Relaxed structures from a DFT study of interstitial H near the interface of amorphous SiO2 on amorphous InGaZnO4 (model 2)

They can include metastable forms and reference structures, such as a clean host or a free molecule. Learned potentials proposed many of the starting structures, and made any amorphous part.

A periodic cell (Ga40HIn40O300Si70Zn40, charge -1), relaxed in HSE06:
491
Lattice="11 11 0 -11 11 0 0 0 26.7144" pbc="T T T"
In -2.658 5.678 0.036
In -2.68 16.665 0.019
O -7.446 9.105 0.135
In 0.033 9.064 0.086
O 3.596 9.127 0.1
O -4.054 12.396 0.108
O 6.956 12.402 0.137
Zn -1.987 12.156 0.199
Zn 9.01 12.16 0.2
In 0.025 20.041 0.157
O -3.76 3.889 0.516
O -3.784 14.877 0.522
Zn -0.297 3.551 0.622
Zn -0.3 14.527 0.623
O 6.725 6.838 0.786
O -4.245 6.87 0.751
O -4.174 9.437 0.924
O 6.846 9.422 0.938
Zn -5.122 11.094 0.921
Zn 5.879 11.063 0.884
O -1.236 10.574 0.988
O 9.755 10.586 1.006
Ga -8.441 10.588 1.088
Ga 2.582 10.57 1.098
Zn 2.746 7.638 1.217
Zn 2.726 18.611 1.24
O -1.178 7.896 1.37
O -1.139 18.925 1.502
Zn 2.345 2.622 1.696
O 3.989 6.299 1.724
O -1.508 13.401 1.742
Zn 2.331 13.619 1.72
O 4.013 17.291 1.723
O -1.496 2.426 1.76
O 1.521 9.21 1.81
O -6.756 11.061 1.804
O 4.26 11.055 1.807
O 1.512 20.222 1.815
O 0.985 4.116 2.032
O 0.965 15.114 2.04
O -1.95 16.34 2.043
O -1.943 5.348 2.058
O -9.352 11.91 2.148
O 1.653 11.892 2.151
Zn -0.26 6.544 2.329
In -2.466 9.253 2.272
In 8.526 9.267 2.314
Zn -0.24 17.493 2.342
Zn -0.438 0.788 2.425
Zn -0.431 11.779 2.421
In -3.101 3.443 2.593
In -5.231 6.684 2.608
In 5.747 6.676 2.626
In -3.1 14.44 2.588
O 1.51 6.864 2.951
O -7.482 14.381 2.959
O 3.502 14.376 2.983
O 1.536 17.861 2.951
In 2.861 5.3 3.196
In 2.887 16.303 3.214
O -4.395 13.04 3.396
O 6.607 13.057 3.419
O -3.51 7.662 3.464
O 7.48 7.657 3.484
Ga -6.438 10.296 3.478
Ga 4.575 10.296 3.483
O -2.07 10.838 3.54
Ga 1.657 8.613 3.632
O 8.927 10.863 3.557
Ga 1.645 19.616 3.634
O -4.229 5.092 3.652
O -7.458 8.791 3.743
O 3.554 8.788 3.742
O -4.233 16.084 3.652
In 0.088 3.647 3.831
Ga -2.487 5.997 3.806
O -4.646 10.211 3.785
O 6.364 10.215 3.799
Ga -2.493 17 3.79
In 0.096 14.648 3.855
Zn -6.2 13.429 4.009
Zn 4.799 13.429 4.02
O 0.163 1.671 4.228
Zn -9.084 11.847 4.247
Zn 1.92 11.841 4.248
O 0.165 12.665 4.222
O -1.842 4.072 4.383
O 4.447 6.283 4.434
O -0.911 6.708 4.415
Ga -3.639 11.685 4.424
Ga 7.359 11.696 4.44
O -1.848 15.051 4.372
O 4.46 17.294 4.435
O -0.899 17.664 4.415
O -7.141 11.653 4.51
O 3.863 11.65 4.513
O 0.931 10.027 4.61
O 0.925 21.032 4.613
O 1.547 4.673 5.089
Zn -4.116 8.703 5.124
Zn 6.88 8.701 5.137
Zn -0.905 11.13 5.137
Zn 10.095 11.14 5.146
O 1.555 15.674 5.101
Ga -5.258 16.156 5.33
Ga 5.746 16.165 5.334
Ga -7.283 7.745 5.471
Ga 3.721 7.741 5.472
O 1.793 7.807 5.554
O -6.436 14.68 5.587
O 4.567 14.689 5.591
O 1.788 18.806 5.551
O -2.38 12.35 5.651
O 8.621 12.361 5.667
O -5.967 9.03 5.991
O 5.031 9.03 5.999
Ga 2.773 3.652 6.139
In 0.256 6.367 6.111
O -4.359 6.737 6.147
O 6.629 6.728 6.148
O -2.694 9.576 6.118
O 8.309 9.579 6.117
Ga 2.779 14.65 6.149
In 0.258 17.36 6.119
O -4.835 11.973 6.259
O 6.165 11.98 6.27
O -8.649 12.846 6.281
O 2.359 12.843 6.284
In -1.985 3.262 6.395
O -3.953 4.237 6.415
In -1.986 14.251 6.388
O -3.952 15.227 6.405
Ga 1.098 9.505 6.46
In -6.693 11.081 6.522
In 4.306 11.087 6.531
Ga 1.094 20.505 6.46
O -10.999 10.998 6.917
O 0.003 10.998 6.909
O 3.945 6.709 7.049
O 3.946 17.709 7.048
O -1.453 5.325 7.099
O -1.455 16.315 7.099
Ga -3.264 5.804 7.331
O -8.307 9.901 7.269
O 2.693 9.909 7.277
Zn -3.145 11.389 7.287
Zn 7.857 11.396 7.295
Zn -4.842 13.696 7.272
Zn 6.161 13.704 7.289
Ga -3.266 16.796 7.319
Ga 0.884 1.519 7.404
O -0.141 3.035 7.389
O -0.132 8.35 7.445
Ga 0.889 12.514 7.404
O -0.137 14.03 7.377
O -0.131 19.345 7.443
Zn 5.553 7.745 7.51
Zn -5.446 7.752 7.503
Ga -1.953 8.845 7.588
Ga -1.952 19.843 7.584
O 2.806 4.146 7.896
O 2.815 15.141 7.907
O -2.955 13.281 8.134
O 8.045 13.29 8.139
O 1.039 6.114 8.17
O 1.044 17.107 8.172
O -2.792 18.399 8.341
Ga 2.94 5.981 8.372
O -2.79 7.403 8.357
Ga 2.951 16.975 8.377
Zn -0.079 4.546 8.609
O -6.598 11.615 8.597
O 4.407 11.623 8.61
Zn -0.077 15.535 8.607
O -2.637 10.124 8.794
O 8.366 10.121 8.793
Zn -7.683 13.531 8.874
Zn 3.32 13.527 8.891
O -5.613 14.075 8.996
O 5.396 14.08 9.019
O -3.83 5.27 9.072
O -5.588 8.74 9.072
O 5.414 8.736 9.078
O -9.362 12.481 9.084
O 1.638 12.478 9.086
O -3.842 16.271 9.06
Ga 0.635 7.834 9.229
In -7.463 9.703 9.173
In 3.545 9.706 9.178
Ga 0.637 18.825 9.226
O 2.542 7.752 9.553
O 2.545 18.745 9.554
Ga -2.406 2.707 9.817
O 4.133 5.766 9.819
Ga -2.314 6.195 9.832
Ga -2.412 13.696 9.817
O 4.149 16.767 9.825
Ga -2.321 17.191 9.815
Ga -5.378 15.662 9.9
Ga 5.638 15.666 9.926
O 0.472 9.583 10.045
Zn -1.195 10.581 10.045
Zn 9.816 10.58 10.035
O 0.479 20.576 10.042
O -1.522 4.398 10.139
O -1.531 15.393 10.124
O -1.053 1.514 10.183
O -0.701 7.09 10.239
O -1.054 12.515 10.195
O -0.708 18.086 10.226
In -3.977 8.969 10.3
In 7.032 8.981 10.294
In -5.729 12.347 10.397
In 5.278 12.359 10.418
Ga 0.677 1.994 10.534
Ga 0.679 12.99 10.539
O 1.034 3.788 10.907
O -7.302 13.639 10.851
O 3.698 13.643 10.87
O 1.041 14.79 10.883
O 3.467 10.545 11.066
O -7.547 10.555 11.055
O -3.671 13.137 11.094
O 7.35 13.162 11.104
O -3.153 7.141 11.19
Ga 3.665 7.063 11.157
O -3.16 18.143 11.169
Ga 3.665 18.07 11.153
O -4.932 10.636 11.297
O 6.088 10.644 11.293
O -2.309 9.737 11.531
O 8.707 9.74 11.53
Ga 2.736 3.886 11.692
In -9.461 10.1 11.742
In 1.547 10.094 11.74
Ga 2.731 14.897 11.696
O -5.116 15.748 11.726
O 5.922 15.755 11.751
Zn -0.439 4.663 11.93
O -5.74 7.86 11.889
O 5.254 7.85 11.906
Zn -0.436 15.661 11.9
O 0.896 1.088 12.106
O 0.923 12.086 12.107
In -1.373 18.94 12.241
O 2.979 5.653 12.268
In -1.372 7.951 12.257
O 2.663 8.24 12.283
O 2.981 16.668 12.262
O 2.668 19.252 12.285
In -3.412 11.392 12.449
In 7.614 11.406 12.433
Zn -4.158 14.365 12.648
In -6.646 9.633 12.746
Zn 6.914 14.393 12.684
O -0.259 6.307 12.839
In -4.346 6.427 12.782
In 4.358 9.625 12.765
O -0.247 17.3 12.816
In -4.341 17.406 12.757
Zn 1.444 7.004 13.18
Zn 1.426 18.046 13.199
O 0.275 9.058 13.289
O 0.27 20.051 13.291
O 2.613 3.377 13.457
O -4.854 12.809 13.499
O 6.183 12.82 13.475
O -0.701 14.374 13.536
O 2.58 14.424 13.468
O -2.953 15.674 13.476
O -0.671 3.448 13.629
O -2.935 4.717 13.574
O -2.871 7.577 13.839
O -8.602 10.48 13.791
O 2.421 10.467 13.792
O -2.858 18.551 13.816
In 0.943 2.091 13.892
O -2.055 11.627 13.862
O 8.93 11.687 13.876
In 0.955 13.091 13.893
O -5.446 10.453 14.176
O 5.557 10.471 14.182
In 3.464 5.03 14.296
In 3.434 16.092 14.295
O 5.287 6.15 14.418
O -5.753 6.227 14.423
Si 1.12 9.83 14.473
Si -1.869 15.005 14.497
Si 1.095 20.849 14.476
Si -1.834 4.073 14.604
Si 5.598 11.984 14.743
Si -5.422 11.956 14.767
O 0.152 11.032 15.008
O -10.877 11.054 14.992
O 2.173 6.466 15.064
O 2.143 17.513 15.095
Si -1.486 10.927 15.162
Si 9.486 10.952 15.165
O 4.156 12.571 15.199
O 8.947 9.455 15.339
O -6.863 12.497 15.278
Si -2.865 8.077 15.376
O -2.015 9.433 15.387
O -2.733 13.951 15.378
Si -2.817 19.049 15.355
O -2.691 3 15.466
O -7.01 8.241 15.629
O 4.046 8.181 15.592
O -1.166 15.928 15.626
O 1.615 2.421 15.739
Si -5.736 7.247 15.718
Si 5.309 7.171 15.711
O 1.448 8.874 15.724
O 1.636 13.423 15.743
O 1.397 19.913 15.743
O -1.142 4.993 15.77
O 6.626 8.055 15.828
O -4.432 8.155 15.804
Si 2.535 7.731 16.026
O -4.417 12.089 16.045
O 6.575 12.133 16.037
Si 3.164 13.407 16.137
Si 2.484 18.779 16.071
O 3.83 3.928 16.201
Si -7.876 13.349 16.187
O 3.83 15.001 16.18
O -2.046 18.168 16.441
O -2.211 7.169 16.515
O -1.827 11.747 16.498
O 9.147 11.743 16.518
Si -3.035 12.81 16.476
Si 7.958 12.826 16.514
O 5.07 6.163 16.949
O -5.946 6.236 16.961
Si -1.579 16.724 16.969
Si -1.614 5.801 17.097
Si 4.633 4.695 17.444
Si 4.627 15.759 17.441
O 2.552 7.465 17.597
O 2.498 18.557 17.647
O -7.896 12.849 17.706
O 3.232 12.915 17.657
O -5.097 14.839 17.848
O 5.91 14.905 17.806
O -2.786 16.016 17.783
O -2.741 5.009 17.933
O -3.038 13.394 17.978
O 7.911 13.385 18.023
O -0.333 16.868 17.973
O -0.461 6.186 18.161
Si -3.637 3.809 18.518
O 0.873 11.713 18.465
Si -3.602 14.815 18.474
O 0.705 0.75 18.627
O 3.651 4.814 18.685
O 3.659 15.861 18.695
Si 2.136 12.714 18.817
Si -8.993 12.712 18.887
Si 2.598 7.908 19.151
Si 2.401 18.898 19.228
O 1.472 3.179 19.305
O 2.996 9.451 19.349
O -0.99 9.747 19.319
O 1.509 14.121 19.28
Si -0.26 17.335 19.536
O -1.027 20.747 19.515
O -8.362 9.45 19.555
Si 0.001 11.012 19.647
Si -0.119 6.546 19.71
O 1.16 7.52 19.748
O 0.989 18.339 19.719
Si 10.777 11.11 19.836
O -1.584 18.162 19.916
O 3.687 7.066 19.97
O -8.088 12.03 20.048
O 3.04 12.036 19.975
O 3.548 18.1 20.027
O -3.732 3.89 20.115
O -3.616 14.892 20.08
Si 3.832 5.482 20.157
Si 3.761 16.519 20.182
O -1.191 1.283 20.414
O -0.954 12.109 20.385
O 0.044 15.99 20.42
O 0.16 5.148 20.485
O -1.26 7.418 20.476
Si 2.715 10.551 20.521
Si -1.625 8.986 20.645
Si 1.267 14.953 20.644
Si 1.314 4.021 20.673
O 1.114 10.513 20.73
Si -8.564 10.615 20.672
O -5.707 16.274 20.725
Si -1.537 19.658 20.687
O 5.223 16.361 20.787
O -3.22 9.069 20.976
O -10.127 10.749 20.996
O 2.607 15.789 21.033
O 2.684 4.808 21.052
O 7.94 8.977 21.17
Si -4.462 15.478 21.337
Si 6.456 15.513 21.372
H -0.491 19.405 21.669
O 1.064 2.939 21.831
Si -1.527 11.591 21.815
O 1.04 13.848 21.799
O -1.102 9.979 21.875
O 3.497 10.299 21.869
O -3.147 11.549 21.89
Si 9.206 11.979 21.908
O -7.764 10.366 22.019
O 7.596 11.808 22.02
O -3.598 5.496 22.203
Si -3.686 10.033 22.226
O -5.083 14.28 22.226
O -3.591 16.489 22.201
O -5.274 9.908 22.304
O 9.499 10.448 22.266
O 5.826 14.344 22.266
O 6.001 9.883 22.407
Si 7.667 10.122 22.363
O -1.125 2.047 22.941
Si 4.678 10.544 22.947
Si -6.54 10.61 23.004
O -0.921 12.534 22.966
Si 0.414 2.434 23.207
Si 0.5 13.285 23.198
O -6.142 12.141 23.291
O 4.879 12.113 23.287
O -1.328 5.048 23.423
O -2.18 7.43 23.369
O -1.363 16.012 23.411
Si -2.715 5.896 23.491
Si -2.738 16.885 23.511
O -2.193 18.406 23.461
Si 5.309 13.613 23.584
Si -5.685 13.653 23.565
O -3.109 9.758 23.726
O 1.224 1.265 24.008
O 7.898 9.77 23.996
O 1.412 12.242 24.049
O -7.032 14.394 24.137
O 3.954 14.332 24.183
O 0.493 14.51 24.231
O 0.6 3.624 24.28
O 0.949 6.14 24.305
O 4.079 9.915 24.32
O 0.956 17.027 24.319
Si -2.102 8.672 24.401
O -6.976 9.956 24.404
Si -0.177 4.998 24.526
Si -0.21 15.92 24.506
Si -2.075 19.642 24.504
O -4.551 13.781 24.725
O 6.449 13.791 24.74
O 3.27 7.405 24.788
O 3.215 18.401 24.806
O -3.459 5.626 24.868
O -0.671 9.169 24.873
O -3.502 16.554 24.866
O -0.603 20.042 24.951
Si 4.1 8.691 25.344
Si 2.109 6.451 25.385
Si -6.962 8.681 25.379
Si 2.084 17.4 25.412
O -5.399 8.272 25.491
O 5.651 8.258 25.504
Si 1.171 1.326 25.635
Si 3.46 3.562 25.659
Si 1.22 12.302 25.667
Si 3.481 14.535 25.703
O -2.812 8.165 25.798
O 2.801 5.019 25.87
O 2.82 15.992 25.897
O -2.746 19.035 25.912
O -0.784 15.918 26.045
O -0.755 4.986 26.064
O -0.234 1.893 26.199
O 2.357 2.43 26.203
O -0.204 12.854 26.193
O 1.557 10.849 26.275
O -9.443 10.891 26.257
O 2.373 13.413 26.27
Si -4.661 13.857 26.342
Si 6.354 13.856 26.354
O 1.377 7.208 26.608
Si -4.224 8.214 26.561
Si 6.799 8.181 26.596
O -6.258 14.173 26.622
O 1.356 18.133 26.648
O 4.764 14.166 26.665
